Relaxed crystal structures

MnScTiO4 (C2/c), relaxed in r2SCAN+U:
{"group": "I2/a", "cell": {"a": 6.151, "b": 8.781, "c": 6.22, "beta": 90.5}, "sites": [["Mn", "4e", 0.25, 0.1258, 0], ["Ti", "4b", 0, 0.5, 0], ["Sc", "4c", 0.75, 0.25, 0.25], ["O", "8f", 0.9782, 0.2609, 0.0004], ["O", "8f", 0.2612, 0.5088, 0.7788]]}

ZnMnV4O8 (I-4), relaxed in r2SCAN+U:
{"group": "I-4", "cell": {"a": 6.024, "c": 8.388}, "sites": [["Mn", "2a", 0, 0, 0], ["Zn", "2c", 0, 0.5, 0.25], ["V", "8g", 0.0011, 0.75, 0.6249], ["O", "8g", 0.2694, 0.5078, 0.1148], ["O", "8g", 0.0087, 0.7249, 0.862]]}

MnScTiO4 (Cmc21), relaxed in r2SCAN+U:
{"group": "Cmc2_1", "cell": {"a": 3.008, "b": 9.949, "c": 10.084}, "sites": [["Mn", "4a", 0, 0.3807, 0.25], ["Ti", "4a", 0, 0.1304, 0.0778], ["Sc", "4a", 0, 0.1287, 0.4326], ["O", "4a", 0, 0.5013, 0.0031], ["O", "4a", 0, 0.0381, 0.247], ["O", "4a", 0, 0.2267, 0.8955], ["O", "4a", 0, 0.2295, 0.62]]}

MnScTiO4 (Imma), relaxed in r2SCAN+U:
{"group": "Imma", "cell": {"a": 6.228, "b": 6.181, "c": 8.722}, "sites": [["Sc", "4e", 0, 0.25, 0.6187], ["Mn", "4a", 0, 0, 0], ["Ti", "4c", 0.25, 0.25, 0.25], ["O", "8h", 0, 0.0166, 0.2506], ["O", "8i", 0.2444, 0.25, 0.0198]]}
